Relaxed structures from a DFT study of Hf(N(CH3)2)3(NH3) adsorbed on Hf/N-terminated HfN(100)

They can include metastable forms and reference structures, such as a clean host or a free molecule. Learned potentials proposed many of the starting structures, and made any amorphous part.

A slab (C6H21Hf61N64), relaxed in rev-vdW-DF2 with the first 60 atoms held:
152
Lattice="13.205 0 0 -6.2141 11.6514 0 0 0 25" pbc="T T F"
N 0.01 0 6
Hf 8.166 0.388 6
N 3.117 0.777 6
Hf 11.273 1.165 6
N 6.224 1.554 6
Hf 1.175 1.942 6
N 9.331 2.33 6
Hf 4.282 2.719 6
N -0.767 3.107 6
Hf 7.389 3.495 6
N 2.34 3.884 6
Hf 10.496 4.272 6
N 5.447 4.661 6
Hf 0.398 5.049 6
N 8.554 5.437 6
Hf 3.505 5.826 6
N -1.544 6.214 6
Hf 6.613 6.603 6
N 1.563 6.991 6
Hf -3.485 7.379 6
N 4.671 7.768 6
Hf -0.378 8.156 6
N 7.778 8.544 6
Hf 2.729 8.933 6
N -2.32 9.321 6
Hf 5.836 9.71 6
N 0.787 10.098 6
Hf -4.262 10.486 6
N 3.894 10.875 6
Hf -1.155 11.263 6
Hf 0.01 0 8.265
N 8.166 0.388 8.265
Hf 3.117 0.777 8.265
N 11.273 1.165 8.265
Hf 6.224 1.554 8.265
N 1.175 1.942 8.265
Hf 9.331 2.33 8.265
N 4.282 2.719 8.265
Hf -0.767 3.107 8.265
N 7.389 3.495 8.265
Hf 2.34 3.884 8.265
N 10.496 4.272 8.265
Hf 5.447 4.661 8.265
N 0.398 5.049 8.265
Hf 8.554 5.437 8.265
N 3.505 5.826 8.265
Hf -1.544 6.214 8.265
N 6.613 6.603 8.265
Hf 1.563 6.991 8.265
N -3.485 7.379 8.265
Hf 4.671 7.768 8.265
N -0.378 8.156 8.265
Hf 7.778 8.544 8.265
N 2.729 8.933 8.265
Hf -2.32 9.321 8.265
N 5.836 9.71 8.265
Hf 0.787 10.098 8.265
N -4.262 10.486 8.265
Hf 3.894 10.875 8.265
N -1.155 11.263 8.265
Hf 8.169 0.361 10.53
Hf 11.265 1.148 10.53
Hf 1.177 1.943 10.524
Hf 4.277 2.716 10.526
Hf 7.392 3.493 10.528
Hf 10.498 4.27 10.527
Hf 0.406 5.059 10.527
Hf 3.505 5.849 10.528
Hf 6.593 6.611 10.538
Hf -3.485 7.372 10.523
Hf -0.359 8.165 10.524
Hf 5.81 9.697 10.535
Hf -4.264 10.489 10.525
Hf -1.138 11.248 10.536
N 3.125 0.771 10.565
N 6.228 1.546 10.566
N 9.328 2.319 10.558
N -0.768 3.103 10.565
N 2.344 3.893 10.57
N 5.443 4.661 10.571
N 8.547 5.44 10.566
N -1.537 6.219 10.567
N 1.569 7.006 10.593
N 4.673 7.764 10.575
N 7.771 8.545 10.568
N -2.319 9.317 10.565
N 0.785 10.097 10.578
N 3.895 10.878 10.555
N -6.21 11.645 10.56
Hf 2.735 8.941 10.664
Hf 0.031 0.007 12.706
Hf 3.114 0.776 12.715
Hf 6.216 1.559 12.706
Hf 9.332 2.351 12.703
Hf -0.761 3.112 12.712
Hf 2.341 3.864 12.721
Hf 5.454 4.64 12.716
Hf 8.556 5.43 12.717
Hf -1.56 6.2 12.716
Hf 7.791 8.541 12.708
Hf -2.337 9.313 12.709
N 8.151 0.407 12.81
N 11.289 1.187 12.82
N 3.506 5.793 12.802
N 6.633 6.585 12.84
Hf 1.541 6.956 12.805
N -0.418 8.143 12.783
N 5.876 9.711 12.813
Hf 3.917 10.899 12.847
N -1.175 11.264 12.841
N 1.174 1.941 12.858
N 4.282 2.711 12.857
N 7.389 3.488 12.862
N 10.5 4.266 12.863
N 0.397 5.044 12.857
N -3.487 7.372 12.857
Hf 4.68 7.733 12.882
N 2.74 8.954 12.858
Hf 0.75 10.077 12.891
N -4.264 10.482 12.858
Hf 2.817 8.99 15.026
N 3.921 10.977 15.139
H 8.701 0.889 15.189
N 4.534 7.576 15.245
N 0.696 9.931 15.222
H 6.986 0.41 15.332
H 5.755 9.924 15.319
H 0.027 7.922 15.438
H 3.811 5.555 15.466
H 2.556 6.768 15.505
H 6.563 8.174 15.462
H 12.093 0.032 15.581
H 10.368 1.382 15.596
H -1.273 9.149 15.586
C 9.614 0.575 15.703
H 6.251 6.469 15.833
C 3.638 6.589 15.834
C -0.202 8.929 15.817
C 5.243 10.785 15.752
C 0.306 11.206 15.838
H -0.79 11.347 15.777
C 5.828 7.489 15.916
H 9.393 0.495 16.792
H 3.682 6.579 16.943
H -0.128 8.922 16.928
H 5.183 10.658 16.857
H 0.578 11.263 16.918
H 5.759 7.737 16.999
N 2.759 9.121 17.434
H 2.508 10.08 17.701
H 2.059 8.508 17.866
H 3.658 8.913 17.881

A slab (C6H21Hf61N64), relaxed in rev-vdW-DF2 with the first 60 atoms held:
152
Lattice="13.205 0 0 -6.2141 11.6514 0 0 0 25" pbc="T T F"
N 0.01 0 6
Hf 8.166 0.388 6
N 3.117 0.777 6
Hf 11.273 1.165 6
N 6.224 1.554 6
Hf 1.175 1.942 6
N 9.331 2.33 6
Hf 4.282 2.719 6
N -0.767 3.107 6
Hf 7.389 3.495 6
N 2.34 3.884 6
Hf 10.496 4.272 6
N 5.447 4.661 6
Hf 0.398 5.049 6
N 8.554 5.437 6
Hf 3.505 5.826 6
N -1.544 6.214 6
Hf 6.613 6.603 6
N 1.563 6.991 6
Hf -3.485 7.379 6
N 4.671 7.768 6
Hf -0.378 8.156 6
N 7.778 8.544 6
Hf 2.729 8.933 6
N -2.32 9.321 6
Hf 5.836 9.71 6
N 0.787 10.098 6
Hf -4.262 10.486 6
N 3.894 10.875 6
Hf -1.155 11.263 6
Hf 0.01 0 8.265
N 8.166 0.388 8.265
Hf 3.117 0.777 8.265
N 11.273 1.165 8.265
Hf 6.224 1.554 8.265
N 1.175 1.942 8.265
Hf 9.331 2.33 8.265
N 4.282 2.719 8.265
Hf -0.767 3.107 8.265
N 7.389 3.495 8.265
Hf 2.34 3.884 8.265
N 10.496 4.272 8.265
Hf 5.447 4.661 8.265
N 0.398 5.049 8.265
Hf 8.554 5.437 8.265
N 3.505 5.826 8.265
Hf -1.544 6.214 8.265
N 6.613 6.603 8.265
Hf 1.563 6.991 8.265
N -3.485 7.379 8.265
Hf 4.671 7.768 8.265
N -0.378 8.156 8.265
Hf 7.778 8.544 8.265
N 2.729 8.933 8.265
Hf -2.32 9.321 8.265
N 5.836 9.71 8.265
Hf 0.787 10.098 8.265
N -4.262 10.486 8.265
Hf 3.894 10.875 8.265
N -1.155 11.263 8.265
Hf 8.187 0.398 10.528
Hf 1.149 1.932 10.53
Hf 4.278 2.72 10.528
Hf 7.406 3.482 10.538
Hf 10.498 4.244 10.535
Hf 0.387 5.033 10.53
Hf 3.503 5.826 10.527
Hf 6.606 6.599 10.523
Hf -3.483 7.379 10.525
Hf -0.378 8.158 10.524
Hf 2.733 8.945 10.527
Hf 5.834 9.731 10.524
Hf -4.283 10.495 10.536
Hf -1.155 11.257 10.526
N 3.108 0.777 10.566
N 6.227 1.55 10.571
N 9.327 2.33 10.575
N -0.764 3.109 10.556
N 2.332 3.876 10.558
N 5.453 4.655 10.566
N 8.558 5.432 10.568
N -1.547 6.206 10.561
N 1.56 6.988 10.566
N 4.672 7.776 10.566
N 7.774 8.544 10.565
N -2.329 9.325 10.565
N 0.793 10.106 10.57
N 3.904 10.886 10.593
N -6.204 11.65 10.578
Hf 11.277 1.175 10.664
Hf 3.126 0.772 12.706
Hf 6.202 1.55 12.716
Hf 2.359 3.894 12.703
Hf 5.44 4.658 12.717
Hf 8.545 5.448 12.708
Hf -1.547 6.236 12.706
Hf 1.565 6.998 12.712
Hf 4.666 7.747 12.716
Hf 7.778 8.526 12.709
Hf -2.32 9.318 12.715
Hf 0.769 10.089 12.721
N 8.137 0.374 12.802
N 1.198 1.937 12.81
Hf -0.757 3.139 12.847
N 7.364 3.505 12.84
N 10.479 4.308 12.813
N 0.41 5.074 12.82
N 5.843 9.668 12.782
N -4.252 10.469 12.841
Hf 3.873 10.838 12.804
N 11.287 1.185 12.858
Hf 9.296 2.322 12.881
N 4.276 2.715 12.862
N 3.498 5.825 12.863
N 6.607 6.598 12.857
N -3.488 7.376 12.858
N -0.379 8.155 12.858
N 2.725 8.929 12.857
N -1.162 11.259 12.857
Hf 7 11.609 12.891
Hf 11.282 1.269 15.026
N -0.691 3.178 15.14
N 9.227 2.119 15.245
H 1.363 2.648 15.19
N 6.894 11.49 15.222
H 1.748 0.906 15.331
H 10.721 4.298 15.322
H 5.437 9.954 15.435
H 7.784 0.529 15.466
H 8.797 4.19 15.463
H 3.231 11.645 15.502
H 1.015 4.351 15.598
H -0.991 5.237 15.582
H 7.131 9.384 15.583
C 0.657 3.305 15.705
C 1.213 0.093 15.837
C 8.778 0.864 15.833
H 7.441 3.112 15.834
C -1.483 4.253 15.754
C 6.434 10.225 15.815
H -4.361 10.843 15.774
C 8.54 3.219 15.917
H 0.69 3.072 16.793
H 1.137 0.357 16.917
H 8.749 0.897 16.942
H -1.564 4.141 16.858
H 6.391 10.287 16.927
H 8.791 3.274 17
N 11.424 1.275 17.433
H 12.394 1.475 17.7
H 11.183 0.377 17.868
H 10.838 1.99 17.879

A slab (C6H21Hf61N64, net moment 0.5 μB), relaxed in rev-vdW-DF2 with the first 60 atoms held:
152
Lattice="13.205 0 0 -6.2141 11.6514 0 0 0 25" pbc="T T F"
N 0.01 0 6
Hf 8.166 0.388 6
N 3.117 0.777 6
Hf 11.273 1.165 6
N 6.224 1.554 6
Hf 1.175 1.942 6
N 9.331 2.33 6
Hf 4.282 2.719 6
N -0.767 3.107 6
Hf 7.389 3.495 6
N 2.34 3.884 6
Hf 10.496 4.272 6
N 5.447 4.661 6
Hf 0.398 5.049 6
N 8.554 5.437 6
Hf 3.505 5.826 6
N -1.544 6.214 6
Hf 6.613 6.603 6
N 1.563 6.991 6
Hf -3.485 7.379 6
N 4.671 7.768 6
Hf -0.378 8.156 6
N 7.778 8.544 6
Hf 2.729 8.933 6
N -2.32 9.321 6
Hf 5.836 9.71 6
N 0.787 10.098 6
Hf -4.262 10.486 6
N 3.894 10.875 6
Hf -1.155 11.263 6
Hf 0.01 0 8.265
N 8.166 0.388 8.265
Hf 3.117 0.777 8.265
N 11.273 1.165 8.265
Hf 6.224 1.554 8.265
N 1.175 1.942 8.265
Hf 9.331 2.33 8.265
N 4.282 2.719 8.265
Hf -0.767 3.107 8.265
N 7.389 3.495 8.265
Hf 2.34 3.884 8.265
N 10.496 4.272 8.265
Hf 5.447 4.661 8.265
N 0.398 5.049 8.265
Hf 8.554 5.437 8.265
N 3.505 5.826 8.265
Hf -1.544 6.214 8.265
N 6.613 6.603 8.265
Hf 1.563 6.991 8.265
N -3.485 7.379 8.265
Hf 4.671 7.768 8.265
N -0.378 8.156 8.265
Hf 7.778 8.544 8.265
N 2.729 8.933 8.265
Hf -2.32 9.321 8.265
N 5.836 9.71 8.265
Hf 0.787 10.098 8.265
N -4.262 10.486 8.265
Hf 3.894 10.875 8.265
N -1.155 11.263 8.265
Hf 8.169 0.389 10.527
Hf 11.273 1.163 10.523
Hf 1.179 1.949 10.534
Hf 4.283 2.741 10.531
Hf 7.37 3.504 10.535
Hf 10.495 4.269 10.528
Hf 0.418 5.059 10.531
Hf 6.591 6.594 10.529
Hf -3.487 7.381 10.528
Hf -0.361 8.143 10.534
Hf 2.732 8.911 10.527
Hf 5.829 9.699 10.534
Hf -4.266 10.484 10.522
Hf -1.157 11.259 10.526
N 0.01 0.001 10.567
N 3.12 0.78 10.562
N 6.221 1.553 10.565
N 9.324 2.333 10.57
N -0.764 3.112 10.567
N 2.345 3.893 10.573
N 5.448 4.662 10.563
N 8.549 5.437 10.563
N -1.541 6.211 10.565
N 1.565 6.991 10.56
N 4.665 7.758 10.586
N 7.772 8.537 10.566
N -2.314 9.316 10.569
N 0.789 10.094 10.563
N 3.89 10.868 10.565
Hf 3.505 5.824 10.66
Hf 3.12 0.751 12.708
Hf 6.224 1.542 12.71
Hf 9.331 2.329 12.717
Hf -0.787 3.1 12.716
Hf 8.561 5.44 12.71
Hf -1.55 6.21 12.711
Hf 7.794 8.553 12.719
Hf -2.323 9.319 12.716
Hf 0.787 10.105 12.709
Hf 3.893 10.895 12.717
Hf -6.207 11.647 12.717
N 4.285 2.678 12.813
N 7.404 3.486 12.837
Hf 2.303 3.812 12.778
N 0.367 5.035 12.813
N 6.634 6.611 12.798
Hf 4.708 7.841 12.803
N -0.393 8.166 12.832
N 2.724 8.962 12.795
N 8.166 0.389 12.86
N 11.27 1.165 12.853
N 1.161 1.92 12.856
N 10.494 4.269 12.86
Hf 5.465 4.647 12.859
N 3.506 5.824 12.918
Hf 1.547 7.004 12.852
N -3.486 7.38 12.861
N 5.843 9.725 12.866
N -4.261 10.482 12.855
N -1.157 11.258 12.857
Hf 3.434 5.722 15.079
H 2.461 2.739 15.221
N 5.526 4.755 15.162
N 1.575 7.093 15.166
H 6.692 6.518 15.337
H 4.697 2.812 15.394
H 7.638 4.992 15.408
H 0.269 5.439 15.421
H -0.55 7.045 15.395
H 2.621 8.922 15.373
H 0.828 9.092 15.387
H 6.48 2.891 15.578
C 6.675 5.48 15.701
C 0.358 6.489 15.729
C 1.686 8.447 15.704
C 5.522 3.421 15.784
C 2.146 3.058 16.233
H 1.039 2.928 16.282
N 2.557 4.417 16.504
H 5.095 7.442 16.683
H 6.675 5.483 16.813
H 0.358 6.527 16.835
H 1.649 8.448 16.817
H 5.412 3.485 16.886
H 2.587 2.329 16.952
N 4.268 6.929 17.005
H 3.605 7.633 17.342
H 4.542 6.351 17.81
C 2.188 4.732 17.872
H 1.114 4.523 18.066
H 2.348 5.794 18.112
H 2.759 4.127 18.612
